Relaxed structures from a DFT study of Zr on Al's site paired with one Al vacancy in Al3Zr (I4/mmm)

They can include metastable forms and reference structures, such as a clean host or a free molecule. Learned potentials proposed many of the starting structures, and made any amorphous part.

A periodic cell (Al94Zr33), relaxed in r2SCAN:
127
Lattice="8.0032 -8.0032 0 -8.0032 -8.0032 0 0 0 -17.2244" pbc="T T T"
Al -2.008 -11.999 -17.217
Al 2.007 -11.999 -17.217
Al -4.014 -10.004 -17.219
Al 0 -10.004 -17.206
Al 4.013 -10.004 -17.219
Al -2.007 -8.009 -17.217
Al 2.007 -8.009 -17.217
Al -4.002 -6.002 -17.22
Al 4.001 -6.002 -17.22
Zr 0 -12.002 -15.176
Zr -4.003 -8.003 -15.182
Zr 0 -8.005 -15.176
Zr 4.003 -8.003 -15.182
Zr -4 -4.001 -15.182
Zr 0 -4.001 -15.18
Zr 4 -4.001 -15.182
Zr 0 0.001 -15.18
Al -1.999 -14.004 -15.042
Al 1.999 -14.004 -15.042
Al -1.999 -10.004 -15.042
Al 1.999 -10.004 -15.042
Al -1.999 -6.003 -15.042
Al 1.999 -6.004 -15.042
Al -1.999 -2 -15.048
Al 1.999 -2 -15.048
Al 0 -13.996 -12.91
Al -2 -11.995 -12.907
Al 1.999 -11.995 -12.907
Al -4 -10.004 -12.913
Al 0 -10.004 -12.895
Al 4 -10.004 -12.912
Al -6.004 -8.002 -12.916
Al -2 -8.012 -12.907
Al 1.999 -8.012 -12.907
Al 6.003 -8.002 -12.915
Al -4.002 -6.002 -12.914
Al 0 -6.011 -12.91
Al 4.001 -6.002 -12.914
Al -2 -4.002 -12.915
Al 1.999 -4.002 -12.915
Al 0 -2 -12.92
Al -3.997 -12.004 -10.772
Al 3.997 -12.004 -10.772
Al -3.997 -8.004 -10.772
Al 3.997 -8.004 -10.772
Al 0 -3.993 -10.779
Al 0 -0.007 -10.78
Al 0 -11.989 -10.748
Zr -5.996 -10.004 -10.66
Zr -2.01 -10.004 -10.671
Zr 2.01 -10.004 -10.671
Zr 5.996 -10.004 -10.66
Al 0 -8.018 -10.748
Zr -6.007 -6.006 -10.652
Zr -1.996 -5.998 -10.652
Zr 1.996 -5.998 -10.652
Zr 6.007 -6.006 -10.652
Al 0 -14.032 -8.622
Al -1.96 -11.976 -8.622
Al 1.959 -11.976 -8.622
Al -3.971 -10.004 -8.613
Al 3.97 -10.004 -8.613
Al -5.998 -8.011 -8.614
Al -1.96 -8.032 -8.622
Al 1.959 -8.032 -8.622
Al 5.998 -8.011 -8.614
Al -4.002 -6.002 -8.618
Al 0 -5.976 -8.622
Al 4.001 -6.002 -8.618
Al -2.005 -3.993 -8.614
Al 2.005 -3.993 -8.614
Al 0 -2 -8.615
Zr -2.063 -10.004 -6.567
Zr 2.062 -10.004 -6.567
Zr -6.002 -6.016 -6.59
Zr -2.002 -5.988 -6.59
Zr 2.001 -5.988 -6.59
Zr 6.002 -6.016 -6.59
Zr -2 -2 -6.567
Zr 2 -2 -6.567
Al 0 -11.987 -6.502
Al -4.013 -7.989 -6.46
Al 0 -8.021 -6.502
Al 4.012 -7.989 -6.46
Al -3.991 -4.015 -6.46
Al 3.99 -4.015 -6.46
Al 0 -3.995 -6.448
Al 0 -0.006 -6.448
Al 0 -13.973 -4.333
Al -2.051 -12.036 -4.316
Al 2.051 -12.036 -4.316
Al -3.998 -10.004 -4.299
Zr 0 -10.004 -4.343
Al 3.997 -10.004 -4.299
Al -6.007 -8 -4.31
Al -2.051 -7.971 -4.316
Al 2.051 -7.972 -4.316
Al 6.007 -8 -4.31
Al -4.002 -6.002 -4.312
Al 0 -6.034 -4.333
Al 4.001 -6.002 -4.312
Al -1.997 -4.004 -4.31
Al 1.996 -4.004 -4.31
Al 0 -2 -4.307
Al -2.007 -10.004 -2.157
Al 2.007 -10.004 -2.157
Al -5.993 -6.006 -2.179
Al -2.01 -5.998 -2.179
Al 2.01 -5.998 -2.179
Al 5.993 -6.006 -2.179
Al -1.996 -2 -2.178
Al 1.995 -2 -2.178
Zr 0 -16.003 -2.046
Zr 0 -12.028 -2.022
Zr -4.021 -7.996 -2.029
Zr 0 -7.979 -2.022
Zr 4.021 -7.996 -2.029
Zr -3.983 -4.008 -2.029
Zr 0 -4.004 -2.046
Zr 3.982 -4.008 -2.029
Al 0 -13.997 0.001
Al -6.008 -8.001 0.001
Al 6.008 -8.001 0.001
Al 0 -6.01 0.001
Al -1.995 -4.002 0.001
Al 1.995 -4.003 0.001
Al 0 -2 0

A periodic cell (Al94Zr33), relaxed in r2SCAN:
127
Lattice="8.0032 -8.0032 0 -8.0032 -8.0032 0 0 0 -17.2244" pbc="T T T"
Al 0.001 -10.009 -17.213
Al 4.017 -10.006 -17.222
Al 2.01 -8.007 -17.218
Zr -4.002 -12.002 -15.183
Zr 0.005 -12.006 -15.174
Zr -8 -7.999 -15.178
Zr -4.007 -7.999 -15.184
Zr 0 -8.006 -15.176
Zr 4.005 -8.004 -15.182
Zr -4.002 -4.003 -15.181
Zr 0.001 -4.001 -15.179
Al -1.996 -14.005 -15.069
Al -6.005 -10 -15.074
Al -2 -10.003 -15.061
Al 2.003 -10.006 -15.066
Al -2.002 -6.002 -15.068
Al 2.001 -6.002 -15.062
Al -1.997 -2 -15.068
Al -6.003 -6.001 -15.026
Al -0.003 -14.003 -12.92
Al -1.998 -12.005 -12.924
Al 2 -12.001 -12.918
Al -3.999 -10.003 -12.921
Al 0.001 -10.005 -12.924
Al 4 -10.005 -12.919
Al -6.003 -8.008 -12.917
Al -2 -8.003 -12.923
Al 2 -8.006 -12.923
Al 6.005 -8.004 -12.922
Al -3.998 -6.002 -12.917
Al -0.001 -6.004 -12.926
Al 4.004 -6.003 -12.923
Al -1.999 -4 -12.923
Al 2 -3.998 -12.923
Al 0.001 -1.999 -12.923
Al 0 -12.006 -10.79
Al -4.001 -8.004 -10.785
Al 0.001 -8.003 -10.794
Al 4.002 -8.005 -10.789
Al -4.001 -4.002 -10.785
Al 0.001 -3.998 -10.783
Al 4.002 -4.001 -10.789
Al 0 -0.004 -10.78
Zr -6.001 -10.003 -10.66
Zr -1.997 -10.004 -10.665
Zr 1.998 -10.005 -10.663
Zr -6.003 -6.005 -10.652
Zr -1.999 -6.001 -10.655
Zr 2 -6.001 -10.659
Zr 6.005 -6.005 -10.655
Zr -2.001 -2.002 -10.66
Al 0 -14.019 -8.617
Al -1.995 -12.012 -8.62
Al 1.997 -12.013 -8.619
Al -3.996 -10.004 -8.612
Al 0 -10.006 -8.632
Al 3.997 -10.007 -8.612
Al -5.999 -8.01 -8.612
Al -1.996 -7.998 -8.619
Al 1.996 -7.997 -8.623
Al 6.001 -8.01 -8.613
Al -4.001 -6.005 -8.614
Al 0.001 -5.99 -8.621
Al 4.001 -6.003 -8.618
Al -2.002 -3.998 -8.612
Al 2.003 -3.996 -8.615
Al 0 -2.001 -8.611
Zr -2.026 -10.006 -6.595
Zr 2.029 -10.004 -6.595
Zr -5.996 -6.024 -6.58
Zr -2.003 -5.986 -6.583
Zr 2.006 -5.985 -6.587
Zr 5.993 -6.022 -6.586
Zr -2.003 -2.002 -6.57
Zr 2.004 -2.004 -6.565
Al 0.003 -12.019 -6.458
Al 0 -7.998 -6.461
Al -4.008 -7.992 -6.419
Al 4.009 -7.995 -6.434
Al -3.997 -4.015 -6.424
Al -0.001 -3.995 -6.435
Al 3.995 -4.013 -6.435
Al 0.001 -0.006 -6.425
Al 0.004 -13.994 -4.301
Al -2.044 -12.052 -4.306
Al 2.054 -12.062 -4.283
Al -3.985 -10.004 -4.283
Zr 0.001 -10.016 -4.297
Al 3.982 -10.005 -4.285
Al -6.004 -7.995 -4.279
Al -2.039 -7.96 -4.299
Al 2.039 -7.964 -4.307
Al 6.001 -8.006 -4.303
Al -4.013 -5.999 -4.275
Al 0.001 -6.015 -4.322
Al 4 -6.004 -4.308
Al -1.997 -4.001 -4.302
Al 2.001 -3.998 -4.306
Al 0.002 -2.001 -4.303
Al -1.982 -14.013 -2.171
Al -6.007 -9.971 -2.164
Al -2.041 -5.995 -2.164
Al 2.013 -5.995 -2.171
Al -1.993 -1.999 -2.157
Al -2.007 -10.005 -2.124
Al 2.01 -10.036 -2.126
Zr -0.004 -12.026 -2.021
Zr -4.009 -8.004 -2.027
Zr 0.001 -7.97 -2.02
Zr 4.019 -7.996 -2.033
Zr 7.99 -8.012 -2.047
Zr -3.966 -3.99 -2.028
Zr 0.003 -4.003 -2.05
Zr 3.983 -4.009 -2.034
Al 0.016 -14.002 -0.02
Al -2.001 -11.995 0
Al 2.013 -12.016 -0.017
Al -4.011 -9.998 -0.001
Al -6.009 -7.974 -0.027
Al -2.013 -8.01 0.001
Al 6.013 -8.004 -0.005
Al -4.026 -5.998 -0.023
Al 0.003 -6.005 -0.003
Al 4.003 -6.002 0
Al -1.999 -3.997 -0.005
Al 1.997 -4.003 -0.002
Al 0 -1.995 -0.007

A periodic cell (Al94Zr33), relaxed in r2SCAN:
127
Lattice="8.0032 -8.0032 0 -8.0032 -8.0032 0 0 0 -17.2244" pbc="T T T"
Al -0.015 -13.986 -17.212
Al 1.971 -11.966 -17.213
Al 4.021 -10.003 -17.214
Al -6.012 -8.01 -17.212
Al 1.971 -8.04 -17.213
Al 6.002 -8.009 -17.218
Al -3.995 -5.994 -17.212
Al -0.016 -6.02 -17.212
Al 4.008 -6.009 -17.212
Al -2.001 -3.994 -17.218
Al 1.991 -3.993 -17.212
Al -0.012 -2 -17.217
Zr -0.001 -12.017 -15.167
Zr 4 -11.999 -15.178
Zr -4.006 -8.005 -15.181
Zr -0.001 -7.989 -15.167
Zr 4 -8.007 -15.178
Zr 8.001 -8 -15.174
Zr -0.003 -4.002 -15.174
Zr 3.997 -3.997 -15.181
Al 1.998 -14.002 -15.052
Al -1.981 -10.003 -15.124
Al 1.977 -10.003 -15.093
Al -2.004 -6.004 -15.068
Al 1.998 -6.004 -15.052
Al 6 -5.998 -15.068
Al -2 -2 -15.054
Al 1.997 -2 -15.057
Al -0.001 -14.002 -12.92
Al -1.995 -12.003 -12.929
Al 1.992 -11.999 -12.924
Al -3.997 -10.003 -12.927
Al -0.002 -10.003 -12.937
Al 3.994 -10.003 -12.923
Al -6 -8.004 -12.917
Al -1.995 -8.003 -12.929
Al 1.992 -8.007 -12.924
Al 6 -8.002 -12.918
Al -4.002 -6.003 -12.919
Al -0.001 -6.004 -12.92
Al 4.002 -6 -12.919
Al -2.003 -4.001 -12.918
Al 2.003 -3.999 -12.917
Al -0.001 -2 -12.915
Al 0 -16.004 -10.792
Al -4 -12.002 -10.787
Al -0.001 -12.001 -10.784
Al 4.002 -12.002 -10.792
Al -4 -8.004 -10.787
Al -0.001 -8.005 -10.784
Al 4.002 -8.004 -10.792
Al 0 -4.002 -10.792
Zr -2.001 -14.002 -10.652
Zr -2.002 -10.003 -10.656
Zr -2.001 -6.004 -10.652
Zr -1.998 -2 -10.654
Zr -6.002 -10.003 -10.65
Zr 2 -10.003 -10.647
Zr -6.001 -6.001 -10.648
Zr 2.002 -6.002 -10.648
Al -0.002 -14.005 -8.615
Al -2.001 -11.995 -8.605
Al 2 -12.002 -8.614
Al -3.99 -10.003 -8.604
Al -0.01 -10.003 -8.605
Al 4.003 -10.003 -8.614
Al -6 -8.005 -8.614
Al -2.001 -8.011 -8.605
Al 2 -8.004 -8.614
Al 6.004 -8.003 -8.615
Al -3.998 -6.003 -8.615
Al -0.002 -6.001 -8.615
Al 4.005 -6 -8.615
Al -1.999 -4 -8.615
Al 2.003 -3.998 -8.614
Al 0.001 -2 -8.614
Zr -6.001 -10.003 -6.569
Zr 2.001 -10.003 -6.572
Zr -6 -6.003 -6.587
Zr -2.001 -5.998 -6.57
Zr 2.003 -6 -6.587
Zr 6.002 -6.004 -6.57
Zr -1.998 -2 -6.578
Al 0.008 -12.011 -6.457
Zr -1.998 -10.003 -6.505
Al -4.006 -7.995 -6.455
Al 0.008 -7.995 -6.457
Al 3.997 -4.007 -6.455
Al 4.002 -12.001 -6.427
Al -8.002 -8.002 -6.429
Al 4.002 -8.005 -6.427
Al 0.001 -4.001 -6.429
Al 0.013 -14.028 -4.309
Al -1.989 -12.092 -4.321
Al 2.019 -12.02 -4.308
Al -4.071 -10.003 -4.319
Al 0.093 -10.003 -4.321
Al 3.999 -10.003 -4.298
Al -6.016 -7.993 -4.309
Al 2.019 -7.986 -4.308
Al 6 -8.011 -4.302
Al -1.989 -7.914 -4.321
Al -4.01 -5.982 -4.307
Al 0.013 -5.978 -4.309
Al 3.993 -6.021 -4.307
Al -2.003 -3.991 -4.302
Al 1.987 -4.009 -4.309
Al -0.008 -2 -4.306
Zr -1.978 -10.003 -2.368
Al 6.001 -10.003 -2.152
Al 2 -2 -2.155
Zr 0.056 -12.089 -2.077
Al 1.949 -10.003 -2.112
Zr 0.056 -7.917 -2.077
Al -6.002 -6.003 -2.139
Al -2.006 -5.995 -2.134
Al 2.001 -6 -2.139
Al 5.997 -6.008 -2.135
Zr 3.997 -11.992 -2.035
Zr 3.998 -8.014 -2.035
Zr 7.999 -8.006 -2.039
Zr -4.059 -7.945 -2.05
Zr 3.944 -4.058 -2.05
Zr -0.005 -3.997 -2.039
Al -1.964 -11.949 -0.03
Al -3.987 -10.003 -0.03
Al -1.964 -8.057 -0.03

A periodic cell (Al94Zr33), relaxed in r2SCAN:
127
Lattice="8.0032 -8.0032 0 -8.0032 -8.0032 0 0 0 -17.2244" pbc="T T T"
Al -0.01 -14.034 -17.205
Al 2.006 -11.998 -17.218
Al 3.991 -10.004 -17.222
Al -5.997 -8.028 -17.221
Al 2.006 -8.01 -17.218
Al -0.01 -5.974 -17.205
Al 2.006 -3.977 -17.221
Al -0.009 -2.001 -17.221
Zr -3.991 -12.004 -15.186
Zr 0.007 -12.008 -15.185
Zr -3.991 -8.004 -15.186
Zr 0.007 -8 -15.185
Zr 4.002 -8.004 -15.178
Zr -4.001 -4 -15.178
Zr 0.004 -3.996 -15.176
Zr 0.004 -0.006 -15.176
Al -1.996 -14.007 -15.057
Al -5.992 -10.004 -15.06
Al -1.989 -10.004 -15.093
Al 2.001 -10.004 -15.058
Al -1.996 -6 -15.057
Al -2.002 -2.001 -15.063
Al -5.998 -6.007 -15.043
Al 2.005 -5.998 -15.043
Al 0.003 -14.005 -12.915
Al -1.995 -12.003 -12.92
Al 2.001 -12.003 -12.915
Al -3.993 -10.004 -12.921
Al 0.003 -10.004 -12.921
Al 4.002 -10.004 -12.916
Al -5.995 -8.006 -12.916
Al -1.995 -8.004 -12.92
Al 2.001 -8.004 -12.915
Al 6.006 -8.003 -12.916
Al -3.996 -6.006 -12.915
Al 0.003 -6.003 -12.915
Al 4.008 -5.999 -12.915
Al -1.998 -4.001 -12.916
Al 2.008 -3.999 -12.916
Al 0.004 -2.001 -12.918
Al -3.997 -12.002 -10.771
Al 0.002 -12.002 -10.774
Al -8 -8.003 -10.78
Al -3.997 -8.005 -10.771
Al 0.002 -8.005 -10.774
Al 4.005 -8.004 -10.781
Al -3.998 -4 -10.781
Al 0.003 -4.002 -10.78
Zr -1.997 -14.002 -10.65
Zr -5.997 -10.004 -10.654
Zr -1.994 -10.004 -10.654
Zr -6.001 -6.001 -10.65
Zr -1.998 -6.006 -10.65
Zr 2.002 -6.003 -10.65
Zr -1.997 -2.001 -10.658
Zr 1.999 -10.004 -10.649
Al 0 -13.995 -8.608
Al -1.998 -11.993 -8.595
Al 1.997 -12.002 -8.609
Al -3.992 -10.004 -8.602
Al -0.009 -10.004 -8.579
Al 4.008 -10.004 -8.619
Al -6.001 -8.005 -8.611
Al -1.998 -8.014 -8.595
Al 1.997 -8.006 -8.609
Al 6.007 -8.004 -8.614
Al -3.999 -6.004 -8.61
Al 0 -6.012 -8.608
Al 4.004 -6 -8.61
Al -1.997 -4.001 -8.614
Al 2.003 -3.999 -8.611
Al 0.002 -2.001 -8.614
Zr 1.994 -14.004 -6.586
Zr 2.033 -10.004 -6.597
Zr -1.995 -5.995 -6.575
Zr 1.994 -6.003 -6.586
Zr 6.009 -6.009 -6.575
Zr -2.001 -2 -6.577
Zr 2.002 -2.001 -6.566
Zr -2.025 -10.004 -6.505
Al 0.005 -11.971 -6.371
Al -4.008 -7.989 -6.447
Al 0.005 -8.036 -6.371
Al 4.003 -7.998 -6.433
Al -4 -4.006 -6.432
Al 0.001 -3.999 -6.432
Al 3.995 -4.015 -6.448
Al 0.001 -0.002 -6.432
Al 0.011 -14.038 -4.308
Al -1.989 -12.102 -4.336
Al 1.97 -11.992 -4.318
Al -4.041 -10.004 -4.325
Al 3.965 -10.004 -4.319
Al -6.016 -8 -4.314
Al 1.97 -8.015 -4.318
Al 5.99 -8.02 -4.308
Al -1.989 -7.906 -4.336
Al -4.027 -5.973 -4.314
Al 0.011 -5.97 -4.308
Al 3.977 -6.032 -4.314
Al -2.014 -3.985 -4.308
Al 1.987 -4.005 -4.314
Al -0.011 -2.001 -4.308
Zr -1.884 -10.004 -2.431
Al 1.884 -10.004 -2.3
Al -5.999 -10.004 -2.166
Al 5.984 -10.004 -2.166
Al -2.018 -5.974 -2.17
Al 5.985 -6.031 -2.17
Zr -4.039 -7.963 -2.058
Al -5.99 -6.024 -2.146
Al 2.013 -5.98 -2.146
Zr 3.964 -4.042 -2.058
Zr 0.053 -12.144 -2.021
Zr 3.985 -11.985 -2.04
Zr 3.985 -8.022 -2.04
Zr 0.053 -7.864 -2.021
Zr -0.01 -3.984 -2.042
Zr -0.009 -0.017 -2.042
Al -0.005 -10.004 -0.06
Al -1.989 -11.979 -0.042
Al -3.949 -10.004 -0.048
Al -1.989 -8.029 -0.042
Al 5.996 -8.021 0.001
Al -3.988 -5.997 0.001
Al 4.015 -6.008 0.001
Al -2.007 -3.983 0.001

A periodic cell (Al94Zr33), relaxed in r2SCAN:
127
Lattice="8.0032 -8.0032 0 -8.0032 -8.0032 0 0 0 -17.2244" pbc="T T T"
Al -0.009 -14.012 -17.213
Al 2.01 -11.989 -17.216
Al -6.005 -8.017 -17.213
Al 6.011 -8.014 -17.214
Al -3.988 -5.996 -17.215
Al -0.005 -5.995 -17.221
Al 4.015 -6.007 -17.219
Al 2 -3.992 -17.22
Al -0.007 -2.002 -17.221
Zr 0.006 -12.006 -15.179
Zr -8.001 -8.004 -15.175
Zr -4.001 -8.002 -15.18
Zr 0.006 -8.001 -15.183
Zr 4.002 -8.004 -15.18
Zr -4.001 -4 -15.177
Zr 0.003 -4.003 -15.178
Zr 4.002 -4.004 -15.181
Al -1.998 -14.005 -15.057
Al -5.998 -10.005 -15.059
Al -1.998 -10.003 -15.093
Al 2.001 -10.002 -15.056
Al -1.999 -6.005 -15.06
Al -1.998 -2 -15.06
Al -6 -6.003 -15.037
Al 2.003 -6.004 -15.036
Al -0.001 -14.004 -12.913
Al -2 -12.005 -12.919
Al 1.998 -12.004 -12.912
Al -4 -10.003 -12.92
Al 0.001 -10.005 -12.919
Al 4.001 -10.004 -12.915
Al -5.999 -8.005 -12.914
Al -1.998 -8.004 -12.921
Al 1.998 -8.005 -12.914
Al 6.002 -8.004 -12.916
Al -4 -6.006 -12.913
Al 0 -6.005 -12.914
Al 4.003 -6 -12.913
Al -2 -4.002 -12.915
Al 2.004 -4.001 -12.913
Al 0.001 -2.001 -12.916
Al -0.001 -12.007 -10.773
Al -4 -8.005 -10.773
Al 0.001 -8.005 -10.776
Al 3.998 -8.004 -10.781
Al 8 -8.004 -10.78
Al -4.003 -4.003 -10.779
Al 0 -4 -10.778
Al 4 -4 -10.772
Zr -1.999 -10.003 -10.658
Zr 5.999 -10.003 -10.656
Zr -6.003 -6.005 -10.651
Zr 2.002 -2 -10.653
Zr 1.997 -10.002 -10.648
Zr -1.999 -6.007 -10.649
Zr 1.999 -6.005 -10.643
Zr 5.998 -6.003 -10.65
Al -0.007 -14.008 -8.612
Al -2.003 -11.997 -8.6
Al 1.996 -12.013 -8.62
Al -3.992 -10.003 -8.602
Al -0.011 -10.005 -8.598
Al 3.998 -10.004 -8.609
Al -6.003 -8.007 -8.614
Al -1.997 -8.014 -8.598
Al 1.998 -8.006 -8.592
Al 5.993 -8.004 -8.608
Al -3.999 -6.007 -8.613
Al -0.003 -6.005 -8.605
Al 3.998 -6.001 -8.605
Al -2.002 -4 -8.609
Al 1.999 -3.991 -8.616
Al -0.005 -1.998 -8.612
Zr 1.998 -10.041 -6.595
Zr 5.995 -9.995 -6.577
Zr -6.005 -6.005 -6.588
Zr -2.004 -6.007 -6.572
Zr 1.994 -5.971 -6.601
Zr 5.997 -6.012 -6.57
Zr 1.997 -1.997 -6.569
Al -0.005 -12.019 -6.453
Zr -2.001 -9.997 -6.506
Al -4.008 -7.997 -6.46
Al 3.998 -4.006 -6.45
Al 0.051 -7.997 -6.363
Al 7.996 -8.004 -6.434
Al -3.996 -4.006 -6.428
Al -0.013 -3.993 -6.427
Al 3.948 -8.005 -6.336
Al 0.01 -14.029 -4.316
Al -2.013 -12.092 -4.332
Al 2.021 -11.999 -4.321
Al -4.081 -10.003 -4.329
Al 0.119 -9.982 -4.343
Al 3.967 -9.975 -4.303
Al -6.024 -7.99 -4.317
Al 5.975 -8.011 -4.298
Al -1.99 -7.915 -4.328
Al 3.95 -6.058 -4.309
Al -4.016 -5.982 -4.315
Al 0.025 -5.978 -4.317
Al -2.009 -3.987 -4.307
Al 1.983 -4.024 -4.324
Al -0.011 -1.997 -4.308
Zr -1.982 -10.002 -2.368
Al -1.997 -14 -2.171
Al 2.004 -9.966 -2.232
Al -2.002 -5.993 -2.168
Al 2.006 -6.032 -2.229
Al -2 -2.007 -2.166
Al 2.001 -2.001 -2.163
Zr 0.075 -12.075 -2.052
Zr -4.066 -7.938 -2.058
Al -6.001 -6.003 -2.148
Zr 3.937 -4.064 -2.059
Zr 3.999 -12.001 -2.037
Zr 4.034 -8.008 -2.014
Zr 0.05 -7.929 -2.041
Zr 0.003 -3.993 -2.039
Zr -0.004 -0.005 -2.041
Al -1.996 -11.976 -0.039
Al -3.969 -10.005 -0.04
Al -0.019 -10.003 -0.042
Al 4.013 -10.004 0.001
Al -2.001 -8.027 -0.037
Al 2.009 -8.012 -0.003
Al -1.999 -3.992 0.001

A periodic cell (Al94Zr33), relaxed in r2SCAN:
127
Lattice="8.0032 -8.0032 0 -8.0032 -8.0032 0 0 0 -17.2244" pbc="T T T"
Al -2.008 -11.996 -17.215
Al 2.008 -12.004 -17.218
Al -4.017 -10.004 -17.219
Al 0.007 -10.004 -17.207
Al -2.008 -8.013 -17.215
Al 2.008 -8.005 -17.218
Al -4.003 -6.014 -17.214
Al 4 -5.991 -17.214
Zr 0.002 -12.001 -15.174
Zr 4.003 -12.002 -15.186
Zr -4.004 -8.007 -15.18
Zr 0.002 -8.007 -15.174
Zr 4.003 -8.007 -15.186
Zr 7.999 -8.005 -15.18
Zr -0.004 -4 -15.18
Zr 3.999 -3.998 -15.18
Al -6.003 -6.005 -15.054
Al -2.002 -6.005 -15.053
Al 2 -6.001 -15.054
Al 6.001 -6 -15.053
Al -2.002 -2.001 -15.055
Al 1.994 -2.001 -15.064
Al -2.001 -10.004 -15.048
Al 2.003 -10.004 -15.048
Al 0.001 -14.004 -12.921
Al -2 -12.003 -12.918
Al 2 -12.004 -12.919
Al -4 -10.004 -12.916
Al 0.001 -10.004 -12.916
Al 3.997 -10.004 -12.915
Al -6.004 -8.005 -12.919
Al -2 -8.006 -12.918
Al 2 -8.004 -12.919
Al 6.003 -8.005 -12.918
Al -4.002 -6.003 -12.919
Al 0.001 -6.004 -12.921
Al 4.002 -6.002 -12.919
Al -2 -4 -12.918
Al 1.999 -4 -12.919
Al -0.002 -2.001 -12.918
Al 0 -12.005 -10.785
Al -4 -8.003 -10.781
Al 0 -8.004 -10.785
Al 4.003 -8.006 -10.785
Al -4.001 -3.999 -10.785
Al 0.002 -3.998 -10.776
Al 4.003 -4.002 -10.78
Al 0.002 -0.004 -10.776
Zr -6 -10.004 -10.662
Zr -1.998 -10.004 -10.664
Zr 2.001 -10.004 -10.662
Zr -6.002 -6.003 -10.655
Zr -1.999 -5.999 -10.654
Zr 2.001 -6.003 -10.655
Zr 6.004 -6.006 -10.654
Zr -2.002 -2.001 -10.654
Al 0.003 -14.016 -8.615
Al -1.996 -12.012 -8.62
Al 1.998 -12.011 -8.616
Al -3.996 -10.004 -8.613
Al -0.003 -10.004 -8.633
Al 3.999 -10.004 -8.602
Al -5.998 -8.008 -8.613
Al -1.996 -7.997 -8.62
Al 1.998 -7.997 -8.616
Al 6.003 -8.008 -8.609
Al -4 -5.998 -8.611
Al 0.003 -5.992 -8.615
Al 4.004 -6.007 -8.611
Al -2 -3.998 -8.609
Al 2.006 -3.998 -8.613
Al 0.01 -2.001 -8.617
Zr -5.999 -10.004 -6.565
Zr -2.028 -10.004 -6.592
Zr 2.008 -10.004 -6.611
Zr -5.987 -6.018 -6.586
Zr -2.008 -5.989 -6.587
Zr 2.016 -5.987 -6.586
Zr 5.995 -6.016 -6.587
Zr -1.972 -2.001 -6.589
Al 0.002 -12.014 -6.462
Al 0.002 -7.994 -6.464
Al 4.016 -11.98 -6.375
Al -7.999 -8 -6.433
Al -4.007 -7.992 -6.441
Al 4.017 -8.028 -6.375
Al 0.004 -4.006 -6.433
Al 3.996 -4.014 -6.441
Al 0.002 -13.986 -4.322
Al -2.043 -12.044 -4.306
Al 2.079 -11.999 -4.308
Al -3.991 -10.004 -4.289
Zr 0.014 -10.003 -4.296
Al -6.005 -8.005 -4.306
Al -2.044 -7.964 -4.306
Al 2.08 -8.009 -4.308
Al 5.967 -8.03 -4.308
Al -4.005 -5.982 -4.3
Al 0.002 -6.024 -4.322
Al 3.998 -6.023 -4.3
Al -2.036 -3.976 -4.308
Al 1.999 -4 -4.306
Al -0.022 -2.001 -4.315
Al 5.95 -10.004 -2.277
Al 2.057 -10.004 -2.203
Al -6.001 -6.015 -2.183
Al -2.005 -6.002 -2.177
Al 2.002 -5.99 -2.183
Al 5.998 -6.003 -2.178
Al 1.989 -2.001 -2.173
Al -2.007 -10.004 -2.136
Zr 0.001 -12.028 -2.012
Zr -4.022 -8.001 -2.03
Zr 0.001 -7.98 -2.011
Zr 4.02 -7.955 -1.999
Zr -3.984 -4.05 -1.999
Zr -0.007 -3.996 -2.047
Zr 3.982 -4.004 -2.03
Zr -0.007 -0.006 -2.047
Al -0.001 -14.002 -0.003
Al 4.012 -10.004 -0.014
Al -6.011 -8.005 -0.002
Al 6.004 -8.003 -0.004
Al -0.001 -6.006 -0.002
Al -1.999 -4.002 -0.004
Al 1.992 -4 -0.002
Al -0.008 -2.001 -0.009
